Relaxed point defects in LuBi3O6 (R-3)

Each is one defect in a periodic cell, named by the atoms that it adds and removes. Nearby atoms may have rearranged, and its site needn't be the most stable one. Unless it was free, the lattice is the bulk crystal's, which may come from another functional.

Ba in place of one Lu atom (BaBi18Lu5O36, charge +3), loosely relaxed in r2SCAN:
60
Lattice="5.1682 -8.9515 0 -5.1682 -8.9515 0 0 0 -10.9509" pbc="T T T"
O -0.616 -10.114 -10.387
O -1.254 -13.633 -10.209
O 1.882 -12.556 -10.189
O 3.43 -7.987 -9.918
O 0.83 -15.999 -9.658
Bi 0.836 -8.487 -9.616
Bi 1.676 -3.885 -9.56
Bi -2.64 -5.666 -9.495
O 0.575 -1.268 -9.345
Lu 0.005 -11.909 -9.216
Bi -1.053 -15.289 -8.818
O -0.847 -7.359 -8.824
O -0.497 -4.189 -8.781
Bi 3.755 -11.144 -8.741
Bi -2.592 -9.419 -8.649
O 1.992 -5.785 -8.553
O -1.902 -11.445 -8.099
O 1.167 -10.438 -8.141
O 0.338 -13.728 -8.024
Lu 0.059 -5.929 -7.399
O -0.971 -15.885 -6.861
O 3.875 -11.043 -6.653
O -2.87 -9.286 -6.55
O -1.71 -5.751 -6.079
Bi 1.44 -10.122 -5.957
O 0.632 -7.541 -5.982
Bi 0.744 -14.213 -5.911
Bi -2.388 -11.549 -5.808
O 0.987 -4.66 -5.81
Ba 5.079 -8.967 -5.445
O 1.59 -12.235 -5.2
Bi -1.591 -7.768 -5.121
Bi 2.305 -6.438 -5.012
Bi -0.871 -3.751 -5.048
O -1.044 -13.345 -4.942
O -0.638 -10.417 -4.945
O 2.725 -8.788 -4.253
O 0.886 -2.179 -4.262
O -3.73 -7.176 -4.237
Lu 0.072 -12.005 -3.559
O -1.402 -7.193 -2.93
O 1.787 -6.325 -2.895
O -0.544 -4.057 -2.66
O 1.139 -13.645 -2.396
O 1.262 -10.628 -2.205
Bi 2.571 -8.785 -2.173
Bi -3.426 -6.809 -2.207
Bi 0.885 -2.485 -2.178
O -1.644 -11.997 -2.145
O -0.227 -16.182 -1.661
Lu 0.001 -6.01 -1.715
Bi -1.738 -14.07 -1.473
Bi -1.007 -9.527 -1.48
O 4.273 -10.185 -1.442
Bi 2.599 -12.343 -1.332
O -3.103 -8.676 -1.087
O 0.414 -7.971 -0.791
O -2.132 -5.799 -0.684
O 1.394 -4.725 -0.613
Lu 0.069 -17.685 -0.021

Ba in place of one Lu atom (BaBi18Lu5O36, charge +2, atomic moments summing to 0.9 μB), loosely relaxed in r2SCAN:
60
Lattice="5.1682 -8.9515 0 -5.1682 -8.9515 0 0 0 -10.9509" pbc="T T T"
O -0.632 -10.073 -10.35
O -1.293 -13.59 -10.216
O 1.859 -12.535 -10.221
O 0.791 -15.874 -9.861
O 3.424 -7.944 -9.932
Bi 0.815 -8.494 -9.581
Bi 1.68 -3.877 -9.599
Bi -2.627 -5.636 -9.549
O 0.542 -1.237 -9.321
Lu -0.011 -11.896 -9.234
Bi -1.046 -15.251 -8.841
Bi 3.763 -11.121 -8.733
Bi -2.603 -9.443 -8.657
O -0.829 -7.378 -8.731
O -0.488 -4.155 -8.74
O 2.005 -5.731 -8.517
O -1.965 -11.466 -8.183
O 1.097 -10.456 -8.081
O 0.297 -13.693 -8.027
Lu 0.082 -5.907 -7.377
O -0.88 -15.919 -6.901
O 3.862 -10.976 -6.652
O -2.897 -9.385 -6.554
O 0.666 -7.499 -5.955
O -1.627 -5.683 -5.991
Bi 0.772 -14.201 -5.909
Bi 1.441 -10.14 -5.922
Bi -2.405 -11.552 -5.793
O 1.026 -4.627 -5.8
Ba 5.109 -8.956 -5.402
O 1.596 -12.221 -5.122
Bi -1.564 -7.764 -5.109
Bi 2.357 -6.442 -5.01
Bi -0.849 -3.74 -5.048
O -0.989 -13.409 -4.9
O -0.642 -10.414 -4.931
O -3.681 -7.091 -4.344
O 1.036 -2.13 -4.255
O 2.77 -8.775 -4.241
Lu 0.023 -11.993 -3.513
O -1.299 -7.375 -2.949
O 1.843 -6.289 -2.904
O -0.468 -4.097 -2.761
O 0.97 -13.581 -2.268
O -1.81 -12.091 -2.265
O 1.27 -10.665 -2.175
Bi 2.64 -8.787 -2.151
Bi -3.527 -6.818 -2.22
Bi 0.961 -2.553 -2.176
O -0.413 -16.436 -1.848
Lu -0.023 -6.025 -1.758
Bi -1.749 -14.136 -1.52
Bi -1.036 -9.429 -1.47
O 4.217 -10.248 -1.372
Bi 2.581 -12.334 -1.347
O -3.11 -8.788 -0.992
O 0.354 -7.926 -0.722
O 1.392 -4.755 -0.651
O -1.991 -5.735 -0.648
Lu 0.05 -17.695 -0.042

Ba in place of one Lu atom (BaBi18Lu5O36, atomic moments summing to 0.9 μB), loosely relaxed in r2SCAN:
60
Lattice="5.1682 -8.9515 0 -5.1682 -8.9515 0 0 0 -10.9509" pbc="T T T"
O -0.742 -10.134 -10.354
O -1.151 -13.48 -10.316
O 1.965 -12.148 -10.319
O -4.141 -7.407 -9.671
O 3.433 -8.774 -9.578
O 0.804 -1.622 -9.623
Bi 0.983 -8.24 -9.54
Bi -2.498 -5.695 -9.535
Bi 1.484 -3.967 -9.511
Lu 0.029 -11.918 -9.253
O -1.06 -7.302 -8.856
Bi -0.87 -15.434 -8.803
Bi 3.491 -10.937 -8.776
Bi -2.555 -9.444 -8.807
O 1.679 -6.236 -8.785
O -0.593 -4.343 -8.792
O -1.742 -11.415 -8.06
O 1.342 -10.597 -8.061
O 0.517 -13.723 -8.042
Lu -0.045 -5.969 -7.378
O -0.676 -15.764 -6.659
O 3.721 -10.706 -6.594
O -2.925 -9.371 -6.633
O -1.839 -5.824 -6.105
Bi 0.813 -14.231 -5.899
Bi -2.364 -11.453 -5.931
Bi 1.593 -10.157 -5.906
O 0.552 -7.544 -5.922
O 0.973 -4.68 -5.913
Ba -5.155 -8.93 -5.328
Bi -1.598 -7.783 -5.064
O 1.645 -12.207 -5.035
O -0.719 -10.408 -4.954
Bi 2.321 -6.459 -5.033
Bi -0.731 -3.662 -5.008
O -0.976 -13.426 -4.917
O 2.807 -8.646 -4.303
O -3.793 -6.874 -4.332
O 0.857 -2.206 -4.289
Lu -0.012 -11.966 -3.574
O -1.346 -7.241 -2.936
O 1.766 -6.451 -2.936
O -0.464 -4.159 -2.875
O 1.115 -10.606 -2.207
O 0.622 -13.537 -2.083
O -1.685 -11.699 -2.118
Bi 2.54 -8.51 -2.147
Bi -3.492 -6.847 -2.132
Bi 0.917 -2.509 -2.104
Lu -0.016 -5.976 -1.725
Bi -1.045 -9.639 -1.451
O -0.733 -16.289 -1.401
Bi -1.473 -13.963 -1.406
Bi 2.514 -12.178 -1.42
O -3.345 -9.096 -1.365
O 4.149 -10.422 -1.349
O 0.712 -7.76 -0.64
O -1.96 -5.706 -0.65
O 1.17 -4.446 -0.605
Lu -5.148 -8.944 -0.018

Li in place of one Bi atom (Bi17LiLu6O36, charge -2), loosely relaxed in r2SCAN:
60
Lattice="5.1682 -8.9515 0 -5.1682 -8.9515 0 0 0 -10.9509" pbc="T T T"
Lu 4.997 -8.848 -10.874
O -1.353 -13.27 -10.33
O 1.818 -12.425 -10.306
O -0.293 -10.174 -10.303
O 3.043 -8.961 -9.976
Bi 1.75 -4.112 -9.56
Bi 1.005 -8.369 -9.524
Bi -2.61 -5.588 -9.479
O 0.489 -1.52 -9.535
O -4.211 -7.65 -9.443
Lu 0.021 -11.998 -9.086
Bi 3.583 -10.996 -8.752
Bi -2.818 -9.195 -8.758
O 1.554 -6.126 -8.814
O -1.015 -4.372 -8.494
O -1.39 -7.331 -8.415
Li -0.209 -15.58 -8.339
O 0.759 -13.828 -7.998
O -1.851 -11.785 -7.948
O 1.27 -10.618 -7.928
Lu -0.079 -5.965 -7.322
O 3.878 -10.31 -6.7
O -3.332 -9.385 -6.709
O -0.463 -15.988 -6.529
O 1.081 -4.584 -5.955
Bi 0.795 -14.349 -5.908
Bi -2.411 -11.565 -5.926
Bi 1.623 -10.017 -5.903
O 0.674 -7.511 -5.873
O -1.642 -5.758 -5.671
Lu -0.002 -17.876 -5.53
O -0.615 -10.395 -5.183
O -0.996 -13.266 -5.089
Bi 2.44 -6.382 -5.128
Bi -0.862 -3.644 -5.062
Bi -1.545 -7.861 -5.03
O 1.874 -12.004 -4.944
O 3.316 -8.514 -4.34
O -3.821 -7.619 -4.281
O 0.499 -1.756 -4.286
Lu 0.066 -11.882 -3.673
O -1.218 -7.44 -2.955
O 1.869 -6.343 -3.042
O -0.547 -4.127 -2.988
O 0.98 -10.357 -2.362
O 0.739 -13.469 -2.253
O -1.658 -11.722 -2.268
Bi 2.742 -8.538 -2.28
Bi -3.615 -7.096 -2.216
Bi 0.814 -2.218 -2.238
Lu 0.028 -5.967 -1.843
O -0.635 -16.27 -1.506
Bi -1.613 -13.801 -1.478
O 4.134 -10.252 -1.526
Bi 2.499 -12.458 -1.393
Bi -0.796 -9.578 -1.36
O -3.563 -9.128 -1.367
O -1.804 -5.436 -0.711
O 1.393 -4.639 -0.704
O 0.525 -7.775 -0.606

Li in place of one Bi atom (Bi17LiLu6O36), loosely relaxed in r2SCAN:
60
Lattice="5.1682 -8.9515 0 -5.1682 -8.9515 0 0 0 -10.9509" pbc="T T T"
Lu 5.009 -8.736 -10.914
O -1.386 -13.369 -10.268
O 1.679 -12.771 -10.311
O -0.204 -10.289 -10.302
O 3.119 -8.809 -9.811
O -3.999 -7.369 -9.671
Bi 1.059 -8.3 -9.552
Bi 1.743 -4.16 -9.579
Bi -2.645 -5.61 -9.467
O 0.541 -1.249 -9.419
Lu 0.002 -12.057 -9.056
O 1.495 -6.13 -8.818
Bi 3.575 -10.927 -8.739
Bi -2.78 -9.231 -8.734
O -1.492 -7.132 -8.552
O -1.164 -4.368 -8.543
Li -0.212 -15.586 -8.399
O 0.941 -13.971 -8.06
O 1.367 -10.737 -7.952
O -1.864 -11.759 -7.944
Lu -0.105 -5.863 -7.272
O 3.929 -10.364 -6.718
O -3.295 -9.268 -6.704
O -0.447 -15.986 -6.587
O 1.094 -4.512 -6.025
Bi 0.847 -14.45 -5.871
Bi -2.413 -11.633 -5.906
Bi 1.602 -10.002 -5.924
O 0.613 -7.471 -5.92
O -1.732 -5.792 -5.72
Lu -0.008 -17.881 -5.552
O -0.545 -10.435 -5.198
Bi 2.43 -6.382 -5.154
O -1.024 -13.275 -5.11
Bi -1.549 -7.875 -5.036
Bi -0.962 -3.577 -4.976
O 1.965 -11.904 -4.869
O 3.277 -8.472 -4.417
O -3.87 -7.518 -4.337
O 0.365 -1.735 -4.226
Lu 0.1 -11.935 -3.685
O 1.833 -6.34 -3.053
O -1.294 -7.387 -2.943
O -0.755 -4.152 -2.881
O 0.884 -13.549 -2.38
O 1.045 -10.515 -2.263
Bi 2.709 -8.513 -2.322
Bi -3.573 -7.062 -2.256
O -1.587 -11.719 -2.211
Bi 0.787 -2.162 -2.184
Lu 0.009 -6.002 -1.813
O -0.722 -16.24 -1.537
Bi -1.634 -13.835 -1.456
Bi 2.497 -12.466 -1.401
O 4.128 -10.243 -1.381
O -3.602 -9.145 -1.423
Bi -0.736 -9.709 -1.328
O 1.41 -4.672 -0.716
O 0.669 -7.809 -0.644
O -1.83 -5.581 -0.511

Li in place of one Bi atom (Bi17LiLu6O36, charge -1, atomic moments summing to 0.9 μB), loosely relaxed in r2SCAN:
60
Lattice="5.1682 -8.9515 0 -5.1682 -8.9515 0 0 0 -10.9509" pbc="T T T"
Lu 4.987 -8.808 -10.899
O -1.355 -13.288 -10.323
O 1.791 -12.551 -10.289
O -0.213 -10.21 -10.313
O 3.062 -8.905 -9.924
Bi 1.758 -4.122 -9.577
Bi 1.014 -8.366 -9.531
O -4.122 -7.552 -9.529
Bi -2.621 -5.589 -9.451
O 0.514 -1.391 -9.476
Lu 0.014 -12.012 -9.074
Bi -2.829 -9.226 -8.762
O 1.547 -6.104 -8.802
Bi 3.569 -10.956 -8.739
O -1.423 -7.23 -8.504
O -1.089 -4.359 -8.474
Li -0.208 -15.6 -8.358
O 0.818 -13.872 -8.02
O -1.849 -11.777 -7.95
O 1.321 -10.645 -7.951
Lu -0.077 -5.925 -7.302
O 3.876 -10.315 -6.701
O -3.334 -9.366 -6.716
O -0.449 -16 -6.553
Bi 0.803 -14.387 -5.893
Bi -2.41 -11.573 -5.918
Bi 1.625 -10.015 -5.907
O 0.639 -7.51 -5.897
O 1.073 -4.583 -5.944
O -1.664 -5.765 -5.671
Lu -0.004 -17.884 -5.526
O -0.615 -10.407 -5.193
O -1.005 -13.28 -5.091
Bi 2.427 -6.376 -5.141
Bi -1.535 -7.868 -5.021
Bi -0.904 -3.651 -5.023
O 1.892 -11.986 -4.934
O 3.284 -8.533 -4.367
O -3.855 -7.579 -4.29
O 0.486 -1.755 -4.264
Lu 0.072 -11.892 -3.682
O 1.855 -6.337 -3.055
O -1.214 -7.461 -2.942
O -0.654 -4.156 -2.941
O 0.987 -10.352 -2.381
O 0.8 -13.482 -2.29
O -1.641 -11.714 -2.256
Bi 2.721 -8.545 -2.301
Bi -3.631 -7.092 -2.226
Bi 0.817 -2.196 -2.219
Lu 0.032 -5.988 -1.835
O -0.641 -16.248 -1.524
Bi -1.615 -13.808 -1.484
O 4.124 -10.248 -1.482
Bi 2.524 -12.48 -1.388
Bi -0.782 -9.599 -1.357
O -3.591 -9.147 -1.401
O 1.416 -4.676 -0.711
O 0.567 -7.792 -0.616
O -1.793 -5.458 -0.611
